Relaxed structures: Pnma SrZrO3(001) on I-42d CuInSe2(110)

2 cells of SrZrO3(001) on 2 of CuInSe2(110), with [010] along [1-10]; the film is strained by −0.2% and −0.3% in the plane and +0.2% along its normal. The learned potential PET-MAD placed the film on the substrate, for up to three pairs of terminations. DFT then relaxed up to 6 Å on each side of the interface, with the rest of the substrate held and the rest of the film rigid, and the same atoms of each slab alone.

The interface (22 Cu, 22 In, 84 O, 44 Se, 28 Sr and 28 Zr atoms), relaxed in r2SCAN+rVV10:
228
Lattice="4.7131 6.689 0 -9.4933 6.689 0 0 0 56" pbc="T T F"
Se -6.941 7.616 7.298
Se 0.162 7.616 7.298
Se -2.388 4.078 7.465
Se -4.778 10.767 7.465
In -9.012 6.515 8.169
In -1.908 6.515 8.169
Cu -6.826 9.763 8.186
Cu 0.277 9.763 8.186
Cu -6.184 6.815 9.407
Cu 0.919 6.815 9.407
Se -5.91 4.343 9.51
Se 1.193 4.343 9.51
In -1.187 3.265 9.612
In -3.577 9.954 9.612
Se -3.761 7.378 9.742
Se 3.342 7.378 9.742
Se -7.209 7.451 11.511
Se -0.106 7.451 11.511
In -4.744 3.377 11.634
In 2.359 3.377 11.634
Cu -2.399 6.683 11.617
Cu 4.705 6.683 11.617
Se -2.302 4.273 11.768
Se -4.692 10.962 11.768
Se -1.115 0.937 13.559
Se -3.506 7.626 13.559
Cu -1.195 3.345 13.682
In -5.942 6.689 13.682
In 1.161 6.689 13.682
Cu -3.585 10.034 13.682
Se 1.099 4.08 13.806
Se -1.291 10.769 13.806
Se -2.453 4.08 15.604
Se -4.843 10.769 15.604
In 0 0 15.728
Cu -4.747 3.344 15.728
Cu 2.357 3.344 15.728
In -2.39 6.689 15.728
Se -7.057 7.626 15.851
Se 0.046 7.626 15.851
Se -5.862 4.282 17.65
Se 1.241 4.282 17.65
In -1.195 3.345 17.773
Cu -5.942 6.689 17.773
Cu 1.161 6.689 17.773
In -3.585 10.034 17.773
Se -3.648 7.424 17.897
Se 3.455 7.424 17.897
Se -7.199 7.424 19.696
Se -0.096 7.424 19.696
Cu 0 0 19.819
In -4.747 3.344 19.819
In 2.357 3.344 19.819
Cu -2.39 6.689 19.819
Se -2.31 4.282 19.943
Se -4.701 10.971 19.943
Se -1.115 0.937 21.741
Se -3.506 7.626 21.741
Cu -1.195 3.345 21.865
In -5.942 6.689 21.865
In 1.161 6.689 21.865
Cu -3.585 10.034 21.865
Se 1.099 4.08 21.988
Se -1.291 10.769 21.988
Se -4.897 10.759 23.74
Se -2.454 4.073 23.759
In -9.464 6.67 23.895
In -2.393 6.676 23.916
Cu 0 9.979 23.87
Cu 2.292 3.405 23.971
Se 0.05 7.601 24.042
Se -7.067 7.686 24.006
Se -5.89 4.303 25.702
In -3.544 9.994 25.824
In -1.211 3.277 25.907
Se 1.18 4.362 25.889
Cu -5.945 6.677 25.856
Cu 1.115 6.758 26.032
Se -3.655 7.409 26.1
Se 3.448 7.381 26.056
Cu -1.995 6.544 27.605
Cu 0.141 1.293 27.802
In -6.989 9.857 27.771
Se -2.484 4.237 27.918
Se -7.056 7.278 27.923
Se -4.696 11.017 27.906
Se 0.053 7.628 27.977
In -0.53 10.227 28.087
O -0.185 2.333 29.409
O -5.051 5.238 29.367
O -2.13 9.504 29.382
O 2.256 5.896 29.537
Sr -4.588 8.218 29.943
Sr 0.055 4.861 29.953
O -7.025 9.851 29.97
O -2.55 6.688 30.289
Sr 2.358 8.219 30.251
Sr -2.498 11.648 30.472
Zr -3.514 4.877 30.616
Zr -8.25 8.223 30.569
Zr -1.159 8.204 30.59
Zr -5.954 11.613 30.561
O -4.527 13.109 30.84
O 0.371 9.635 30.864
O -6.516 7.398 31.532
O -4.538 10.198 31.534
O -1.782 4.094 31.555
O 0.119 6.828 31.587
O 0.577 2.312 32.255
O 2.661 5.23 32.314
O -4.255 5.554 32.309
O -2.054 8.689 32.295
O 2.56 8.097 32.855
O -2.273 11.508 32.944
Zr -1.084 3.166 33.29
Sr -2.101 6.395 33.341
Zr -5.831 6.518 33.315
Zr 1.268 6.491 33.292
Zr -3.491 9.845 33.303
Sr 4.659 6.613 33.44
Sr -6.841 9.723 33.397
Sr -0.086 9.952 33.436
O 0.028 4.87 33.766
O -4.709 8.214 33.758
O -2.596 3.866 34.552
O -7.344 7.242 34.555
O 0.097 7.686 34.557
O -4.676 11.025 34.559
O -0.259 2.189 34.999
O -5.005 5.533 34.999
O 2.46 6.052 35
O -2.287 9.397 35
O -2.381 6.575 35.805
O -7.128 9.92 35.805
Zr -3.461 4.833 36.232
Zr -8.208 8.178 36.232
Zr -1.103 8.177 36.232
Sr 2.304 8.28 36.199
Zr -5.85 11.522 36.232
Sr -2.442 11.624 36.199
Sr 0.235 4.731 36.266
Sr -4.511 8.076 36.266
O 0.171 9.781 36.656
O -4.576 13.126 36.656
O -1.917 4.134 37.467
O 0.078 6.958 37.465
O -6.663 7.478 37.467
O -4.669 10.303 37.465
O 0.457 2.46 37.897
O 2.453 5.287 37.898
O -4.29 5.804 37.897
O -2.294 8.631 37.898
O 2.545 8.108 38.705
O -2.202 11.453 38.705
Zr -1.087 3.161 39.131
Sr -2.139 6.404 39.096
Zr -5.834 6.505 39.131
Zr 1.27 6.505 39.13
Sr -6.885 9.748 39.096
Zr -3.477 9.85 39.13
Sr -0.069 9.953 39.164
Sr -4.816 13.297 39.164
O -0.004 4.9 39.556
O -4.751 8.245 39.556
O -2.63 3.862 40.364
O -7.377 7.207 40.364
O 0.088 7.724 40.362
O -4.659 11.069 40.362
O -0.259 2.189 40.795
O -5.005 5.533 40.795
O 2.46 6.052 40.797
O -2.287 9.397 40.797
O -2.381 6.575 41.601
O -7.128 9.92 41.601
Zr -3.461 4.833 42.028
Zr -8.208 8.178 42.028
Zr -1.103 8.177 42.028
Sr 2.304 8.28 41.995
Zr -5.85 11.522 42.028
Sr -2.442 11.624 41.995
Sr 0.235 4.731 42.062
Sr -4.511 8.076 42.062
O 0.171 9.781 42.453
O -4.576 13.126 42.453
O -1.917 4.134 43.263
O 0.078 6.958 43.261
O -6.663 7.478 43.263
O -4.669 10.303 43.261
O 0.457 2.46 43.693
O 2.453 5.287 43.694
O -4.29 5.804 43.693
O -2.294 8.631 43.694
O 2.543 8.11 44.534
O -2.203 11.455 44.534
Sr -2.138 6.404 44.895
Sr -6.885 9.748 44.895
Sr -0.079 9.96 44.91
Sr -4.826 13.305 44.91
Zr -1.054 3.147 44.952
Zr -5.8 6.491 44.952
Zr 1.296 6.479 44.951
Zr -3.451 9.824 44.951
O -0.053 4.935 45.358
O -4.8 8.28 45.358
O -2.694 3.973 46.031
O -7.441 7.317 46.031
O -0.038 7.746 46.029
O -4.785 11.091 46.029
O -0.207 2.302 46.621
O -4.954 5.646 46.621
O 2.372 5.966 46.624
O -2.375 9.311 46.624
Zr -3.293 4.657 47.782
Sr 0.227 4.742 47.849
O -2.429 6.61 47.766
Zr -8.039 8.002 47.782
Sr -4.52 8.087 47.849
Zr -0.881 8.083 47.782
O -7.176 9.954 47.766
Zr -5.627 11.427 47.782
Sr 2.563 8.1 48.011
Sr -2.184 11.444 48.011
O 4.641 6.633 48.235
O -0.105 9.978 48.235
O -1.863 3.777 48.727
O 0.43 7.033 48.727
O -6.609 7.121 48.727
O -4.316 10.377 48.727

The strained slab of Pnma SrZrO3(001) alone (84 O, 28 Sr and 28 Zr atoms), relaxed in r2SCAN+rVV10:
140
Lattice="4.7131 6.689 0 -9.4933 6.689 0 0 0 33.6" pbc="T T F"
O -0.288 2.539 7.203
O -5.036 5.883 7.204
O 2.125 5.964 7.204
O -2.622 9.309 7.204
O -2.079 6.363 7.686
O -6.825 9.707 7.684
Sr -0.014 4.909 7.897
Sr -4.76 8.253 7.897
Zr 1.138 1.655 8.148
Zr 3.437 4.918 8.148
Zr -3.609 4.999 8.148
Zr -1.309 8.263 8.148
Sr 2.328 8.263 8.079
Sr -2.42 11.608 8.079
O 0.235 9.738 8.153
O -4.512 13.083 8.154
O -1.955 4.008 9.31
O 0.18 7.038 9.31
O -6.702 7.352 9.31
O -4.565 10.383 9.31
O 0.544 2.335 9.9
O 2.597 5.249 9.9
O -4.203 5.679 9.9
O -2.149 8.594 9.9
O 2.616 8.06 10.562
O -2.131 11.405 10.562
Zr -1.098 3.161 10.98
Sr -2.101 6.379 11.015
Zr -5.844 6.505 10.98
Zr 1.267 6.516 10.98
Sr -6.848 9.724 11.016
Zr -3.48 9.861 10.98
Sr -0.045 9.936 11.034
Sr -4.792 13.28 11.034
O 0.017 4.886 11.393
O -4.73 8.231 11.393
O -2.607 3.837 12.242
O -7.354 7.182 12.241
O 0.121 7.711 12.24
O -4.626 11.056 12.24
O -0.244 2.179 12.667
O -4.991 5.523 12.667
O 2.475 6.043 12.669
O -2.272 9.387 12.669
O -2.366 6.566 13.474
O -7.113 9.91 13.474
Sr 0.25 4.721 13.935
Zr -3.446 4.824 13.901
Sr -4.497 8.066 13.935
Zr -8.193 8.168 13.901
Zr -1.089 8.168 13.9
Sr 2.319 8.27 13.867
Zr -5.835 11.512 13.9
Sr -2.428 11.615 13.867
O 0.186 9.772 14.325
O -4.561 13.116 14.325
O -1.902 4.124 15.136
O 0.092 6.949 15.133
O -6.649 7.468 15.136
O -4.654 10.293 15.133
O 0.472 2.45 15.565
O 2.467 5.277 15.566
O -4.275 5.795 15.565
O -2.279 8.622 15.566
O 2.559 8.099 16.374
O -2.187 11.443 16.374
Zr -1.073 3.151 16.799
Sr -2.124 6.394 16.765
Zr -5.819 6.496 16.799
Zr 1.284 6.496 16.799
Sr -6.871 9.738 16.765
Zr -3.462 9.84 16.799
Sr -0.055 9.943 16.832
Sr -4.801 13.287 16.832
O 0.01 4.891 17.225
O -4.736 8.235 17.225
O -2.616 3.852 18.033
O -7.362 7.197 18.033
O 0.102 7.715 18.031
O -4.644 11.059 18.031
O -0.244 2.179 18.463
O -4.991 5.523 18.463
O 2.475 6.043 18.465
O -2.272 9.387 18.465
O -2.366 6.566 19.27
O -7.113 9.91 19.27
Sr 0.25 4.721 19.731
Zr -3.446 4.824 19.697
Sr -4.497 8.066 19.731
Zr -8.193 8.168 19.697
Zr -1.089 8.168 19.697
Sr 2.319 8.27 19.663
Zr -5.835 11.512 19.697
Sr -2.428 11.615 19.663
O 0.186 9.772 20.121
O -4.561 13.116 20.121
O -1.902 4.124 20.931
O 0.092 6.949 20.93
O -6.649 7.468 20.931
O -4.654 10.293 20.93
O 0.472 2.45 21.361
O 2.467 5.277 21.363
O -4.275 5.795 21.361
O -2.279 8.622 21.363
O 2.558 8.101 22.203
O -2.189 11.445 22.203
Zr -1.039 3.137 22.621
Sr -2.123 6.394 22.564
Zr -5.786 6.481 22.621
Zr 1.31 6.47 22.62
Sr -6.87 9.739 22.564
Zr -3.437 9.814 22.62
Sr -0.064 9.95 22.579
Sr -4.811 13.295 22.579
O -0.039 4.926 23.027
O -4.785 8.27 23.027
O -2.679 3.963 23.7
O -7.426 7.308 23.7
O -0.023 7.737 23.698
O -4.77 11.081 23.698
O -0.193 2.292 24.29
O -4.939 5.637 24.29
O 2.386 5.957 24.293
O -2.36 9.301 24.293
O -2.414 6.6 25.435
O -7.161 9.945 25.435
Zr -3.278 4.648 25.451
Sr 0.241 4.733 25.517
Zr -8.025 7.992 25.451
Sr -4.505 8.077 25.517
Zr -0.866 8.073 25.45
Zr -5.613 11.417 25.45
Sr 2.578 8.09 25.679
Sr -2.169 11.434 25.679
O 4.656 6.623 25.903
O -0.091 9.968 25.903
O -1.848 3.767 26.395
O 0.445 7.023 26.396
O -6.595 7.111 26.395
O -4.302 10.367 26.396

The interface (22 Cu, 22 In, 84 O, 44 Se, 28 Sr and 28 Zr atoms), relaxed in r2SCAN+rVV10:
228
Lattice="4.7131 6.689 0 -9.4933 6.689 0 0 0 56" pbc="T T F"
Se -6.941 7.616 7.053
Se 0.162 7.616 7.053
Se -2.388 4.078 7.22
Se -4.778 10.767 7.22
In -9.012 6.515 7.924
In -1.908 6.515 7.924
Cu -6.826 9.763 7.941
Cu 0.277 9.763 7.941
Cu -6.184 6.815 9.162
Cu 0.919 6.815 9.162
Se -5.91 4.343 9.265
Se 1.193 4.343 9.265
In -1.187 3.265 9.367
In -3.577 9.954 9.367
Se -3.761 7.378 9.497
Se 3.342 7.378 9.497
Se -7.209 7.451 11.266
Se -0.106 7.451 11.266
In -4.744 3.377 11.389
In 2.359 3.377 11.389
Cu -2.399 6.683 11.372
Cu 4.705 6.683 11.372
Se -2.302 4.273 11.523
Se -4.692 10.962 11.523
Se -1.115 0.937 13.314
Se -3.506 7.626 13.314
Cu -1.195 3.345 13.437
In -5.942 6.689 13.437
In 1.161 6.689 13.437
Cu -3.585 10.034 13.437
Se 1.099 4.08 13.561
Se -1.291 10.769 13.561
Se -2.453 4.08 15.359
Se -4.843 10.769 15.359
In 0 0 15.483
Cu -4.747 3.344 15.483
Cu 2.357 3.344 15.483
In -2.39 6.689 15.483
Se -7.057 7.626 15.606
Se 0.046 7.626 15.606
Se -5.862 4.282 17.405
Se 1.241 4.282 17.405
In -1.195 3.345 17.529
Cu -5.942 6.689 17.529
Cu 1.161 6.689 17.529
In -3.585 10.034 17.529
Se -3.648 7.424 17.652
Se 3.455 7.424 17.652
Se -7.199 7.424 19.451
Se -0.096 7.424 19.451
Cu 0 0 19.574
In -4.747 3.344 19.574
In 2.357 3.344 19.574
Cu -2.39 6.689 19.574
Se -2.31 4.282 19.698
Se -4.701 10.971 19.698
Se -1.115 0.937 21.496
Se -3.506 7.626 21.496
Cu -1.195 3.345 21.62
In -5.942 6.689 21.62
In 1.161 6.689 21.62
Cu -3.585 10.034 21.62
Se 1.099 4.08 21.743
Se -1.291 10.769 21.743
Se -2.542 4.087 23.456
Se -4.83 10.787 23.502
Cu -7.06 9.926 23.578
In -2.352 6.687 23.654
In 4.679 6.703 23.714
Cu -4.864 3.456 23.793
Se -7.057 7.56 23.831
Se 0.05 7.722 23.766
Se 1.212 4.438 25.267
In -1.139 3.379 25.512
In -3.576 9.974 25.631
Cu 1.22 6.838 25.684
Se -5.871 4.295 25.834
Se -3.676 7.405 25.766
Cu -5.989 6.759 25.851
Se 3.564 7.478 25.995
In 2.178 3.591 27.443
In 0.354 9.542 27.505
Se -2.257 4.389 27.601
Cu -9.049 6.628 27.705
Se -0.123 7.039 27.705
Se -4.788 10.923 27.703
Cu -2.505 6.82 27.793
Se -6.922 7.801 27.828
O 1.284 4.199 29.266
O -3.524 7.486 29.346
O 0.424 9.639 29.653
O -4.304 13.031 29.786
Zr -4.959 8.381 30.338
Zr -0.192 5.1 30.387
Sr 0.827 1.932 30.509
O -1.345 3.374 30.464
Sr -3.917 5.245 30.55
Sr 3.178 5.239 30.583
O -6.045 6.624 30.586
Sr -1.617 8.523 30.579
Zr 1.91 8.65 30.665
Zr -2.879 11.987 30.654
O 0.929 6.825 30.835
O -3.901 10.167 30.766
O -1.22 0.935 31.72
O -1.704 5.891 31.736
O -1.28 10.847 31.696
O -6.481 9.201 31.796
O 0.719 4.295 31.978
O -4.016 7.689 32.029
O -3.443 2.674 32.348
O -8.188 5.939 32.412
O 3.356 5.071 33.04
O -1.341 8.371 33.048
Sr -1.343 3.504 33.344
Sr -6.101 6.877 33.315
Zr 2.068 3.512 33.392
Zr 4.388 6.832 33.433
Zr -2.691 6.87 33.395
Sr 0.768 6.891 33.408
Sr -3.99 10.206 33.358
Zr -0.392 10.178 33.422
O 0.803 1.877 33.735
O -3.944 5.22 33.693
O 0.894 4.685 34.688
O 2.876 7.516 34.654
O -3.824 8.03 34.713
O -1.885 10.844 34.653
O -1.511 6.366 35.066
O 0.479 9.195 35.068
O -6.257 9.71 35.066
O -4.268 12.539 35.068
O -1.609 3.544 35.872
O -6.356 6.888 35.872
Sr 1.008 1.701 36.334
Sr -3.739 5.045 36.334
Zr -0.332 5.147 36.299
Sr 3.075 5.247 36.266
Zr -5.079 8.492 36.299
Zr 2.025 8.491 36.299
Sr -1.671 8.592 36.266
Zr -2.721 11.835 36.299
O 0.944 6.751 36.723
O -3.803 10.095 36.723
O -1.142 1.1 37.532
O 0.847 3.928 37.534
O -5.889 4.444 37.532
O -3.9 7.273 37.534
O -3.516 2.77 37.965
O -1.525 5.6 37.964
O -8.263 6.114 37.965
O -6.272 8.945 37.964
O 3.318 5.079 38.772
O -1.429 8.423 38.772
Sr -1.366 3.374 39.163
Zr 2.042 3.474 39.198
Sr -6.112 6.718 39.163
Zr -2.705 6.819 39.198
Zr 4.398 6.818 39.198
Sr 0.702 6.919 39.231
Zr -0.348 10.163 39.198
Sr -4.045 10.264 39.231
O 0.768 1.869 39.623
O -3.979 5.214 39.623
O 0.862 4.691 40.432
O 2.852 7.521 40.43
O -3.885 8.036 40.432
O -1.894 10.866 40.43
O -1.511 6.366 40.862
O 0.479 9.195 40.864
O -6.257 9.71 40.862
O -4.268 12.539 40.864
O -1.609 3.544 41.668
O -6.356 6.888 41.668
Sr 1.008 1.701 42.13
Sr -3.739 5.045 42.13
Zr -0.332 5.147 42.095
Sr 3.075 5.247 42.062
Zr -5.079 8.492 42.095
Zr 2.025 8.491 42.095
Sr -1.671 8.592 42.062
Zr -2.721 11.835 42.095
O 0.944 6.751 42.52
O -3.803 10.095 42.52
O -1.142 1.1 43.328
O 0.847 3.928 43.33
O -5.889 4.444 43.328
O -3.9 7.273 43.33
O -3.516 2.77 43.761
O -1.525 5.6 43.76
O -8.263 6.114 43.761
O -6.272 8.945 43.76
O 3.223 5.158 44.569
O -1.524 8.502 44.569
Sr -1.391 3.393 45.005
Zr 2.024 3.489 44.997
Sr -6.138 6.738 45.005
Zr -2.723 6.834 44.997
Sr 0.76 6.831 44.992
Zr 4.433 6.79 45.011
Zr -0.314 10.135 45.011
Sr -3.987 10.176 44.992
O 0.816 1.837 45.403
O -3.93 5.181 45.403
O 2.824 7.685 46.098
O -1.923 11.029 46.098
O -1.239 6.332 46.363
O -5.986 9.676 46.363
O 0.96 4.482 46.485
O -3.787 7.826 46.485
O 0.451 9.266 46.751
O -4.295 12.611 46.751
O -1.614 3.55 47.716
O -6.361 6.895 47.716
Zr 2.162 8.339 47.844
Zr -2.585 11.684 47.844
Sr 0.867 1.75 47.904
Sr -3.879 5.095 47.904
Zr -0.566 5.383 47.93
Zr -5.313 8.727 47.93
Sr 3.093 5.174 48.002
Sr -1.653 8.519 48.002
O 0.934 6.732 48.295
O -3.812 10.076 48.295
O -1.112 0.82 48.834
O -5.858 4.165 48.834
O -1.979 6.234 48.953
O -6.725 9.578 48.953

The strained slab of Pnma SrZrO3(001) alone (84 O, 28 Sr and 28 Zr atoms), relaxed in r2SCAN+rVV10:
140
Lattice="4.7131 6.689 0 -9.4933 6.689 0 0 0 33.6" pbc="T T F"
O 1.309 4.065 7.065
O -3.437 7.409 7.065
O 0.447 9.487 7.138
O -4.3 12.832 7.138
O -1.593 3.567 7.695
O -6.34 6.912 7.695
Sr 0.982 1.778 7.993
Sr -3.764 5.122 7.993
Zr -0.108 4.925 8.063
Sr 3.219 5.2 8.093
Zr -4.855 8.27 8.063
Sr -1.528 8.546 8.093
Zr 1.877 8.65 8.124
Zr -2.869 11.995 8.124
O 0.934 6.762 8.255
O -3.813 10.107 8.254
O -1.121 1.041 9.235
O -5.868 4.385 9.235
O -1.642 5.847 9.485
O -6.389 9.193 9.484
O 0.554 4.028 9.671
O -4.193 7.373 9.671
O -3.501 2.618 9.867
O -8.248 5.962 9.867
O 3.26 5.128 10.587
O -1.486 8.473 10.587
Sr -1.456 3.454 10.991
Zr 2.052 3.473 10.999
Sr -6.203 6.798 10.991
Zr -2.695 6.818 10.999
Sr 0.728 6.894 10.976
Zr 4.362 6.854 10.975
Sr -4.019 10.239 10.976
Zr -0.385 10.199 10.975
O 0.877 1.791 11.403
O -3.87 5.136 11.403
O 2.858 7.572 12.19
O -1.888 10.917 12.19
O 0.908 4.706 12.293
O -3.839 8.051 12.293
O -1.513 6.371 12.652
O 0.477 9.2 12.653
O -6.259 9.716 12.652
O -4.27 12.545 12.653
O -1.611 3.549 13.458
O -6.358 6.894 13.458
Sr 1.006 1.706 13.919
Sr -3.741 5.051 13.919
Zr -0.334 5.153 13.885
Sr 3.073 5.253 13.852
Zr -5.081 8.497 13.885
Zr 2.023 8.496 13.885
Sr -1.673 8.597 13.852
Zr -2.724 11.841 13.885
O 0.941 6.756 14.309
O -3.805 10.101 14.309
O -1.144 1.105 15.118
O 0.844 3.934 15.12
O -5.891 4.45 15.118
O -3.902 7.278 15.12
O -1.528 5.606 15.55
O -6.274 8.95 15.55
O -3.518 2.776 15.551
O -8.265 6.12 15.551
O 3.316 5.084 16.358
O -1.431 8.429 16.358
Sr -1.368 3.379 16.749
Sr -6.114 6.724 16.749
Zr 2.039 3.48 16.784
Zr -2.707 6.824 16.784
Zr 4.396 6.824 16.784
Sr 0.699 6.925 16.817
Zr -0.35 10.168 16.784
Sr -4.047 10.27 16.817
O 0.766 1.875 17.209
O -3.981 5.22 17.209
O 0.86 4.697 18.018
O 2.85 7.527 18.016
O -3.887 8.042 18.018
O -1.896 10.872 18.016
O -1.513 6.371 18.448
O 0.477 9.2 18.45
O -6.259 9.716 18.448
O -4.27 12.545 18.45
O -1.611 3.549 19.254
O -6.358 6.894 19.254
Sr 3.073 5.253 19.648
Sr -1.673 8.597 19.648
Sr 1.006 1.706 19.716
Sr -3.741 5.051 19.716
Zr -0.334 5.153 19.681
Zr -5.081 8.497 19.681
Zr 2.023 8.496 19.681
Zr -2.724 11.841 19.681
O 0.941 6.756 20.106
O -3.805 10.101 20.106
O -1.144 1.105 20.914
O 0.844 3.934 20.916
O -5.891 4.45 20.914
O -3.902 7.278 20.916
O -3.518 2.776 21.347
O -1.528 5.606 21.346
O -8.265 6.12 21.347
O -6.274 8.95 21.346
O 3.22 5.163 22.155
O -1.526 8.508 22.155
Sr -1.393 3.399 22.591
Zr 2.022 3.495 22.583
Sr -6.14 6.743 22.591
Zr -2.725 6.84 22.583
Sr 0.758 6.837 22.578
Zr 4.431 6.796 22.597
Zr -0.316 10.14 22.597
Sr -3.989 10.181 22.578
O 0.814 1.842 22.989
O -3.932 5.187 22.989
O 2.822 7.69 23.684
O -1.925 11.035 23.684
O -1.241 6.337 23.949
O -5.988 9.682 23.949
O 0.958 4.487 24.071
O -3.789 7.832 24.071
O 0.449 9.272 24.337
O -4.298 12.617 24.337
O -1.616 3.556 25.302
O -6.363 6.9 25.302
Zr 2.16 8.345 25.43
Zr -2.587 11.689 25.43
Sr 0.865 1.756 25.49
Sr -3.881 5.1 25.49
Zr -0.569 5.388 25.516
Zr -5.315 8.733 25.516
Sr 3.091 5.18 25.588
Sr -1.655 8.524 25.588
O 0.932 6.738 25.881
O -3.815 10.082 25.881
O -1.114 0.826 26.42
O -5.861 4.17 26.42
O -1.981 6.239 26.539
O -6.727 9.584 26.539
